Relaxed structures from a DFT study of H2S adsorbed on amorphous Si3N4 with 4.3 F and 4.3 NH per nm²

They can include metastable forms and reference structures, such as a clean host or a free molecule. Learned potentials proposed many of the starting structures, and made any amorphous part.

A slab (F5H20N41SSi31), relaxed in r2SCAN+rVV10 with the first 39 atoms held:
98
Lattice="10.7284 0 0 0.5929 10.8538 0 0 0 26" pbc="T T F"
H 2.188 4.547 5
H 5.754 2.33 5.18
H 10.494 4.261 5.169
H 3.997 7.335 5.398
H 6.981 8.052 5.417
H 3.483 2.948 5.589
H 6.258 10.457 5.727
H 5.228 4.859 5.786
Si 1.007 4.577 5.898
H 1.956 8.568 6.009
H 10.335 1.802 6.179
N 3.734 6.919 6.282
Si 5.192 1.868 6.478
N 3.711 2.662 6.536
N 8.811 6.255 6.483
H 2.967 10.382 6.474
N 5.474 0.144 6.553
H 8.732 0.884 6.606
H 11.187 8.916 6.608
N 0.959 6.191 6.706
Si 7.428 7.49 6.714
N 8.138 0.096 6.828
Si 4.791 5.75 6.882
Si 2.231 7.385 6.867
N 10.335 8.554 7.019
N 1.193 3.546 7.276
Si 10.277 6.88 7.401
N 3.258 10.443 7.433
Si 10.619 2.415 7.501
N 6.178 6.616 7.522
Si 6.697 0.455 7.707
N 6.376 2.136 7.84
Si 2.889 3.427 7.774
Si 9.291 9.658 7.783
Si 8.696 4.95 7.914
N 7.897 8.588 7.904
N 9.094 3.269 7.985
N 3.942 4.813 8.137
N 2.371 7.853 8.543
Si 2.267 0.8 8.617
N 0.543 1.139 8.561
Si 3.481 9.264 8.638
Si 7.494 3.034 8.817
N 9.794 5.959 8.791
N 7.269 4.74 8.882
N 3.086 2.27 9.004
N 4.98 8.648 9.034
Si 6.64 8.917 9.038
Si 6.418 6.199 9.21
N 7.106 10.531 9.347
N 9.645 10.512 9.314
Si 3.925 5.093 9.828
N 3.421 10.567 9.81
Si 10.526 0.256 9.894
Si 1.955 7.072 10.11
N 7.057 7.578 10.069
N 5.003 6.298 10.222
N 2.297 5.341 10.285
N 7.785 2.453 10.422
Si 10.017 5.753 10.459
Si 8.427 10.327 10.517
Si 3.66 2.461 10.633
Si 4.684 7.943 10.638
N 0.957 9.68 10.625
N 4.65 3.807 10.651
N 11.095 7.056 10.745
N 10.495 4.11 10.829
N 3.023 7.999 11.146
N 4.747 1.268 11.22
Si 9.422 2.744 11.233
N 10.481 1.361 11.256
Si 1.427 4.244 11.341
Si 4.372 10.708 11.266
Si 10.634 8.568 11.444
N 8.951 8.858 11.379
Si 6.463 1.752 11.489
N 8.707 6.022 11.536
Si 7.917 7.509 11.507
N 2.21 2.712 11.572
H 4.912 4.129 11.584
N 5.268 9.27 11.624
N 7.378 0.386 11.887
Si 2.127 9.363 11.864
Si 1.271 1.399 12.211
H 8.629 5.399 12.328
N 2.927 10.844 12.316
H 5.477 9.113 12.603
F 6.314 2.76 12.711
F 8.979 3.048 12.733
F 1.389 4.934 12.786
F 7.034 7.552 12.842
H 7.991 10.765 12.776
N 0.857 8.787 12.883
H 0.962 8.101 13.616
F 0.802 1.786 13.671
S 4.436 5.665 13.736
H 3.524 4.787 14.18
H 5.442 5.051 14.379

A slab (F5H20N41SSi31), relaxed in r2SCAN+rVV10 with the first 39 atoms held:
98
Lattice="10.7284 0 0 0.5929 10.8538 0 0 0 26" pbc="T T F"
H 2.188 4.547 5
H 5.754 2.33 5.18
H 10.494 4.261 5.169
H 3.997 7.335 5.398
H 6.981 8.052 5.417
H 3.483 2.948 5.589
H 6.258 10.457 5.727
H 5.228 4.859 5.786
Si 1.007 4.577 5.898
H 1.956 8.568 6.009
H 10.335 1.802 6.179
N 3.734 6.919 6.282
Si 5.192 1.868 6.478
N 3.711 2.662 6.536
N 8.811 6.255 6.483
H 2.967 10.382 6.474
N 5.474 0.144 6.553
H 8.732 0.884 6.606
H 11.187 8.916 6.608
N 0.959 6.191 6.706
Si 7.428 7.49 6.714
N 8.138 0.096 6.828
Si 4.791 5.75 6.882
Si 2.231 7.385 6.867
N 10.335 8.554 7.019
N 1.193 3.546 7.276
Si 10.277 6.88 7.401
N 3.258 10.443 7.433
Si 10.619 2.415 7.501
N 6.178 6.616 7.522
Si 6.697 0.455 7.707
N 6.376 2.136 7.84
Si 2.889 3.427 7.774
Si 9.291 9.658 7.783
Si 8.696 4.95 7.914
N 7.897 8.588 7.904
N 9.094 3.269 7.985
N 3.942 4.813 8.137
N 2.371 7.853 8.543
Si 2.268 0.8 8.617
N 0.543 1.138 8.56
Si 3.481 9.264 8.635
Si 7.494 3.033 8.818
N 9.793 5.961 8.792
N 7.269 4.74 8.883
N 3.086 2.27 9.004
N 4.98 8.647 9.026
Si 6.64 8.919 9.036
Si 6.418 6.198 9.21
N 7.106 10.532 9.346
N 9.646 10.512 9.313
Si 3.926 5.09 9.829
N 3.422 10.564 9.81
Si 10.528 0.254 9.892
Si 1.956 7.07 10.11
N 7.049 7.581 10.072
N 5.002 6.297 10.225
N 2.298 5.34 10.287
N 7.785 2.452 10.422
Si 10.014 5.752 10.46
Si 8.428 10.326 10.515
Si 3.661 2.462 10.634
Si 4.692 7.946 10.63
N 0.961 9.675 10.618
N 4.652 3.806 10.653
N 11.097 7.053 10.745
N 10.492 4.107 10.823
N 4.747 1.269 11.22
Si 9.421 2.742 11.232
N 3.028 7.992 11.153
N 10.481 1.357 11.255
Si 1.423 4.241 11.339
Si 4.372 10.71 11.266
Si 10.636 8.566 11.44
N 8.955 8.856 11.371
Si 6.463 1.751 11.491
N 8.706 6.024 11.537
Si 7.917 7.511 11.507
N 2.208 2.712 11.571
H 4.915 4.127 11.588
N 5.267 9.274 11.617
N 7.374 0.38 11.884
Si 2.127 9.365 11.861
Si 1.27 1.4 12.211
H 8.609 5.396 12.324
N 2.926 10.845 12.314
H 5.528 9.128 12.585
F 6.318 2.753 12.714
F 8.982 3.043 12.732
F 1.373 4.933 12.782
F 7.033 7.572 12.837
H 8.017 10.778 12.782
N 0.857 8.791 12.879
H 3.643 6.319 13.136
H 0.948 8.122 13.629
F 0.8 1.785 13.67
S 4.525 5.53 13.778
H 3.546 4.699 14.173
